Relaxed structures: amorphous La50Ti31Nb19 oxide

A learned potential made each cell by melting and quenching, and DFT then relaxed it at 0 K.

A cell of the glass, with its volume free (La18Nb6O64Ti11), relaxed in r2SCAN+rVV10:
99
Lattice="11.178 0 0 0 11.178 0 0 0 11.178" pbc="T T T"
O 4.066 6.373 0.104
O 5.164 8.578 0.386
O 8.343 0.429 0.851
O 1.632 1.296 0.943
O 10.689 10.219 0.946
La 11.122 2.943 0.99
O 5.799 4.149 1.02
Nb 3.468 0.972 1.281
La 1.383 6.33 1.25
La 7.191 9.513 1.284
O 5.344 0.228 1.434
O 8.644 3.015 1.381
O 10.117 6.458 1.427
La 7.948 5.31 1.726
Ti 4.497 7.128 1.722
O 4.005 2.485 2.477
O 3.166 7.985 2.455
Nb 8.47 1.421 2.588
Ti 5.017 4.009 2.644
O 1.045 4.283 2.57
O 3.898 5.455 2.601
O 6.168 7.116 2.571
O 10.347 1.396 2.755
O 3.096 0.002 2.871
O 0.568 8.12 2.883
O 8.66 8.505 2.905
La 0.734 10.669 2.935
O 6.708 2.352 2.961
Nb 10.034 7.321 3.288
O 7.545 10.971 3.267
O 9.029 5.742 3.74
La 5.285 0.418 3.846
O 6.234 4.674 4.009
Ti 0.95 4.25 4.37
O 0.479 6.019 4.529
Ti 5.974 7.193 4.503
O 8.601 1.945 4.561
La 2.268 7.5 4.618
O 5.818 9.036 4.602
O 1.123 1.346 4.765
Ti 7.142 3.138 4.803
O 10.122 10.851 4.948
O 1.683 9.828 4.995
O 10.663 3.524 5.062
O 10.014 7.986 5.162
La 8.137 9.518 5.175
Ti 10.417 1.547 5.251
O 5.849 2.165 5.529
O 2.387 4.337 5.543
O 4.576 6.859 5.605
O 7.32 7.04 5.655
Ti 2.266 0.289 5.802
O 4.085 11.042 5.805
La 9.713 5.734 6.188
O 7.932 3.918 6.275
O 2.877 1.879 6.917
O 2.314 8.086 6.921
La 4.554 9.054 6.949
La 11.033 9.546 6.87
O 10.266 1.476 6.989
O 6.598 10.602 7.127
Ti 2.635 3.63 7.228
La 6.284 5.326 7.239
O 1.546 10.953 7.354
La 5.192 1.479 7.668
O 8.73 9.037 7.71
O 4.349 3.807 7.756
O 11.024 4.474 7.795
O 11.172 7.425 7.883
O 8.39 5.817 8.223
O 2.387 5.575 8.379
La 9.159 2.891 8.504
Nb 1.848 7.325 8.605
O 3.972 10.759 8.623
Nb 7.495 10.06 8.728
O 1.813 3.143 8.939
O 6.028 8.467 8.907
O 6.789 2.758 9.011
O 8.468 0.434 9.142
O 5.455 5.715 9.262
La 1.801 0.768 9.413
Ti 0.658 4.67 9.428
O 3.287 8.301 9.416
O 11.172 10.038 9.392
La 9.461 7.121 9.69
O 0.714 6.641 10.145
O 6.113 10.764 10.107
Ti 4.388 9.854 10.176
O 10.669 1.421 10.263
La 3.891 4.227 10.253
O 10.252 4.292 10.271
Ti 5.714 7.162 10.264
O 8.553 9.314 10.413
Nb 9.968 10.823 10.58
O 4.133 1.928 10.733
La 6.567 1.861 11.135
O 1.683 4.417 11.115
O 7.297 6.859 11.079
O 3.085 10.594 11.133

A cell of the glass, with its volume free (La17Nb7O65Ti11), relaxed in r2SCAN+rVV10:
100
Lattice="11.2517 0 0 0 11.2517 0 0 0 11.2517" pbc="T T T"
O 4.903 3.47 0.067
O 6.497 10.412 0.107
O 11.041 1.829 0.266
O 2.367 2.823 0.381
O 4.39 0.81 0.715
O 10.616 7.987 0.686
O 9.372 3.545 0.906
O 7.313 5.47 0.87
Ti 9.058 1.739 1.031
O 7.173 1.759 1.007
Ti 3.182 10.56 1.503
La 8.861 9.645 1.556
La 3.586 4.651 1.663
O 5.047 6.834 1.689
La 9.918 5.876 1.798
O 0.916 4.812 1.887
O 7.697 7.726 1.855
Ti 5.95 0.603 1.993
O 2.325 8.97 2.077
O 9.734 0.889 2.421
O 4.641 10.259 2.46
O 2.184 0.405 2.559
La 0.573 2.158 2.587
Nb 6.658 6.029 2.569
O 7.204 10.811 2.764
O 5.542 4.676 3.246
O 5.431 1.36 3.54
O 8.343 5.377 3.527
O 2.398 3.308 3.595
O 2.939 6.072 3.561
La 4.127 8.213 3.568
O 0.205 6.677 3.818
O 8.164 2.614 3.893
Nb 1.288 5.207 3.881
O 9.656 9.576 3.888
La 0.888 9.783 3.871
O 10.774 3.917 4.016
O 6.288 7.174 4.166
O 0.641 0.684 4.704
La 3.231 1.3 4.728
Nb 8.987 3.966 4.724
La 7.429 0.542 4.818
O 2.93 9.821 4.96
Ti 9.479 9.105 5.594
La 5.137 5.088 5.698
O 1.654 4.988 5.827
Ti 6.425 7.971 5.824
O 6.097 9.711 5.827
O 4.501 7.517 5.902
O 8.33 7.717 5.865
O 7.475 4.434 6.036
O 11.194 8.793 6.008
O 9.854 5.459 6.176
O 9.279 2.566 6.306
O 4.221 3.029 6.256
O 8.898 10.641 6.448
La 10.853 0.862 6.748
O 1.756 2.173 6.765
O 6.687 1.532 6.891
La 3.774 9.335 7.117
O 4.004 0.561 7.182
O 6.542 6.644 7.226
La 0.359 6.719 7.197
Ti 2.314 3.947 7.255
Nb 8.359 5.95 7.266
Ti 7.921 2.897 7.583
O 3.646 5.217 7.646
O 1.662 10.628 7.629
Ti 5.135 2.195 7.718
Nb 2.388 0.935 8.23
O 6.131 3.58 8.27
O 9.429 7.107 8.274
O 1.067 4.597 8.369
O 8.445 4.561 8.546
O 3.371 2.762 8.838
O 10.319 10.736 8.798
O 5.62 9.689 8.895
O 8.457 1.92 8.973
O 3.281 7.686 8.987
La 8.026 10.749 8.987
O 0.664 1.588 9.095
Ti 3.788 6 9.326
O 0.375 7.816 9.337
O 5.521 1.249 9.498
O 3.111 0.389 9.902
O 5.461 5.968 9.962
Ti 10.021 7.525 10.172
Nb 11.086 0.278 10.342
O 8.449 8.618 10.313
Nb 5.012 10.78 10.284
La 7.095 3.777 10.596
La 0.46 3.951 10.562
Ti 3.771 2.229 10.715
O 10.117 5.765 10.651
O 2.634 5.696 10.774
O 9.233 0.131 11.068
La 6.299 7.773 11.082
La 1.86 8.062 11.063
O 3.849 9.474 11.154
O 0.951 10.402 11.227

A cell of the glass, with its volume free (La18Nb6O64Ti11), relaxed in r2SCAN+rVV10:
99
Lattice="11.1848 0 0 0 11.1848 0 0 0 11.1848" pbc="T T T"
O 0.827 9.003 0.409
O 4.269 2.362 0.574
O 6.087 4.341 0.611
O 3.432 4.791 0.842
O 6.191 9.546 0.928
O 6.699 0.959 0.978
La 4.445 0.102 1.13
Ti 7.885 10.534 1.135
Ti 4.752 3.832 1.631
Ti 6.642 7.809 1.617
La 10.115 7.967 1.556
O 0.903 0.292 1.692
O 4.874 6.983 1.657
O 8.127 6.525 1.831
La 2.532 7.869 1.813
O 0.598 6.163 2.015
O 8.369 3.386 2.053
O 8.882 0.683 2.225
La 10.774 2.309 2.259
O 8.256 9.201 2.373
Nb 7.3 1.909 2.703
O 5.425 2.377 2.834
O 1.713 3.532 2.826
O 3.583 9.859 2.948
O 0.718 8.675 3.334
O 5.493 4.871 3.523
Nb 1.073 5.13 3.479
O 2.944 6.201 3.462
O 6.104 7.848 3.488
Ti 4.766 6.484 3.615
O 10.516 4.3 3.741
O 6.764 0.321 3.893
La 8.296 5.252 3.905
O 9.684 7.373 3.898
O 10.869 1.102 4.227
La 9.125 10.532 4.242
La 1.663 10.714 4.364
O 7.688 2.788 4.463
La 5.387 9.682 4.779
Ti 11.09 7.84 4.858
O 3.217 1.388 5.072
La 5.303 2.726 5.249
O 0.873 6.261 5.171
O 7.726 9.115 5.416
O 7.255 6.548 5.574
O 4.593 7.178 5.561
O 10.974 9.591 5.604
La 9.762 2.509 5.858
O 0.736 3.496 6.143
O 3.216 9.456 6.143
O 3.435 3.835 6.163
O 8.732 0.374 6.335
Nb 2.074 2.225 6.391
O 9.102 4.737 6.463
O 10.023 7.361 6.58
O 1.291 0.523 6.655
O 6.196 4.461 6.745
Ti 5.822 6.237 6.691
Nb 8.249 7.943 6.702
O 6.005 10.242 7.133
Ti 3.371 7.906 7.168
Ti 7.112 0.53 7.339
O 5.512 1.566 7.37
La 0.071 5.596 7.575
O 7.905 2.54 7.706
Ti 7.883 4.275 7.802
O 4.192 6.096 7.848
La 10.55 10.61 7.847
Ti 3.499 4.338 7.949
O 6.774 7.262 7.908
O 1.709 7.514 7.864
O 10.558 1.846 8.067
O 2.775 2.25 8.145
O 8.636 9.126 8.106
La 3.661 11.029 8.184
O 4.194 8.659 8.54
O 1.942 4.693 8.758
O 7.563 0.308 9.021
O 9.632 4.349 9.058
O 1.185 9.872 9.23
O 6.971 4.761 9.328
O 4.406 3.859 9.438
La 6.647 9.303 9.491
Nb 9.994 2.531 9.723
Ti 1.309 7.992 9.732
La 6.139 2.2 9.93
O 11.039 7.016 9.858
O 5.029 11.124 10.01
O 10.606 0.591 10.334
La 4.78 6.107 10.392
O 8.397 2.548 10.621
O 2.456 0.595 10.66
La 2.366 3.177 10.658
O 2.748 7.388 10.695
O 6.761 7.236 10.966
O 11.18 3.141 11.071
O 8.802 9.744 11.078
Nb 0.879 10.895 11.084
La 8.26 5.024 11.163

A cell of the glass, with its volume free (La17Nb7O63Ti10), relaxed in r2SCAN+rVV10:
97
Lattice="11.1401 0 0 0 11.1401 0 0 0 11.1401" pbc="T T T"
O 9.269 3.896 0.044
O 8.341 6.738 0.03
O 5.732 7.923 0.068
O 3.46 5.561 0.229
La 3.708 3.111 0.465
Ti 0.932 0.396 0.716
Nb 5.151 6.254 0.729
Ti 9.074 2.16 0.823
O 6.382 4.915 0.846
O 5.039 10.546 0.819
La 1.35 7.356 0.973
O 3.438 8.409 1.117
O 0.338 5.05 1.237
O 7.811 0.812 1.284
O 10.505 1.147 1.329
O 0.72 9.963 1.476
La 9.385 9.926 1.685
O 2.329 1.26 1.811
La 8.844 5.44 1.879
O 8.609 3.075 2.425
O 4.917 2.207 2.516
O 2.808 4.197 2.585
O 4.724 6.454 2.589
O 7.306 8.989 2.555
Nb 0.874 4.471 3.015
La 5.039 8.926 2.975
O 1.721 6.696 3.072
O 9.736 7.961 3.066
Nb 3.418 1.417 3.286
La 7.088 1.588 3.313
O 0.258 2.879 3.561
O 7.484 6.304 3.671
O 10.405 5.299 3.782
Ti 3.335 5.668 3.79
O 3.801 10.829 3.79
O 8.823 11.078 3.836
Ti 8.053 7.98 3.956
O 1.742 5.014 4.834
O 2.681 1.98 4.885
O 4.352 4.65 4.878
La 0.207 7.339 4.872
O 3.8 7.296 4.9
O 6.456 8.504 4.947
O 7.375 3.356 5.036
O 0.123 9.82 5.033
La 9.819 3.542 5.301
Ti 9.807 10.875 5.323
O 6.368 0.898 5.496
La 6.126 5.979 5.595
O 8.941 7.608 5.742
O 10.527 1.297 5.897
La 2.11 10.906 5.888
La 2.803 3.803 6.547
O 10.594 5.567 6.521
O 3.984 9.668 6.482
Nb 6.792 2.389 6.576
Ti 3.524 7.87 6.605
O 1.729 8.251 6.72
La 6.338 9.937 6.798
O 8.726 10.574 6.804
O 5.362 3.483 7.226
O 7.71 5.393 7.175
O 5.369 7.625 7.332
O 8.436 2.627 7.408
O 3.287 6.025 7.425
Nb 9.236 6.528 7.392
O 3.141 1.603 7.609
O 1.166 10.925 7.944
O 6.078 1.114 8.111
La 9.87 0.851 8.339
O 0.693 2.513 8.332
O 10.03 8.075 8.337
Ti 4.735 2.299 8.718
O 7.566 7.576 8.729
O 9.597 5.501 9.024
La 1.041 8.74 8.962
Nb 1.899 1.218 9.147
O 3.312 3.953 9.132
Ti 5.809 7.7 9.137
Ti 3.276 5.85 9.261
O 5.494 9.636 9.314
O 3.529 7.907 9.453
O 5.348 5.928 9.63
La 7.51 4.575 9.659
O 1.496 6.215 9.69
O 3.776 1.301 9.974
La 0.189 4.27 10.01
O 0.222 0.259 10.118
O 8.626 1.694 10.127
O 5.749 2.851 10.143
Ti 9.016 8.023 10.099
La 6.728 0.31 10.443
O 2.464 10.365 10.383
O 8.409 9.691 10.544
O 1.566 2.283 10.784
Nb 4.052 9.459 10.807
O 10.684 8.199 10.901

A cell of the glass, with its volume free (La17Nb7O65Ti11), relaxed in r2SCAN+rVV10:
100
Lattice="11.1927 0 0 0 11.1927 0 0 0 11.1927" pbc="T T T"
Nb 5.365 2.158 0.029
O 2.171 5.598 0.09
Nb 11.134 0.953 0.329
O 5.553 0.34 0.356
O 5.41 8.825 0.356
O 8.566 7.78 0.534
O 6.944 2.739 1.035
O 9.725 2.285 1.133
O 1.18 2.069 1.164
O 4.326 2.876 1.527
O 8.073 5.271 1.508
O 4.931 5.794 1.499
O 3.456 10.376 1.527
O 10.209 10.901 1.611
Nb 3.009 5.887 1.707
O 10.788 6.418 1.764
Ti 5.16 9.981 1.95
O 7.226 10.117 2.002
Nb 8.975 6.849 2.122
La 11.002 3.945 2.202
O 2.465 7.534 2.215
La 8.176 1.151 2.507
La 2.958 1.284 2.777
O 1.893 4.917 2.84
La 5.908 4.141 2.902
O 9.705 8.481 3.087
O 5.339 0.285 3.173
O 5.103 8.636 3.32
Ti 10.583 10.172 3.311
O 7.594 6.964 3.549
O 0.923 0.142 3.64
O 9.934 2.335 3.799
O 4.197 5.746 4.022
La 0.785 6.954 4.009
O 9.825 5.614 4.069
O 1.552 2.718 4.283
La 7.373 9.201 4.27
O 4.47 2.626 4.371
O 9.287 10.796 4.383
O 7.024 1.895 4.603
O 0.395 9.162 4.611
Nb 4.39 7.457 4.716
Ti 5.439 1.062 4.867
O 7.129 4.736 4.922
O 3.308 0.064 5.033
Nb 0.074 1.952 5.031
Ti 8.366 6.038 5.059
O 2.766 8.31 5.086
Ti 1.853 10.278 5.292
O 5.957 7.844 5.714
O 6.095 10.543 5.747
O 1.41 5.332 5.761
La 3.165 3.95 5.853
O 0.506 0.407 6.093
O 8.43 7.667 6.17
O 10.96 3.244 6.351
O 11.112 7.081 6.374
O 4.137 6.516 6.629
La 10.234 9.228 6.621
O 5.295 1.372 6.837
La 7.106 3.355 6.789
Ti 11.011 5.192 6.757
O 9.021 5.263 6.839
O 1.561 9.626 7.079
O 4.906 3.683 7.49
Ti 5.546 10.772 7.48
La 2.132 7.265 7.629
Ti 5.555 7.527 7.6
O 2.522 2.355 7.747
O 6.516 5.774 7.75
O 4.702 9.143 7.792
Nb 8.409 6.742 8.169
O 10.068 10.945 8.181
O 8.625 2.428 8.287
La 1.233 0.438 8.362
O 0.307 5.402 8.45
O 7.149 10.821 8.43
Ti 4.232 1.994 8.461
O 2.932 5.018 8.514
O 3.938 0.144 8.649
Ti 4.725 5.129 8.706
O 9.795 7.886 8.682
Ti 8.669 0.695 8.756
O 7.081 8.011 8.809
O 4.645 6.978 9.224
O 6.017 2.095 9.415
O 8.505 5.7 9.71
O 1.707 8.082 9.766
O 11.058 1.899 9.857
La 1.596 3.719 9.913
O 3.588 2.34 10.2
O 5.473 4.53 10.223
La 11.055 6.798 10.546
La 3.319 9.51 10.477
O 8.729 0.602 10.557
La 8.752 3.444 10.568
O 1.156 10.921 10.725
La 7.494 9.812 10.89
La 6.349 6.532 11.04
O 10.788 4.489 11.056
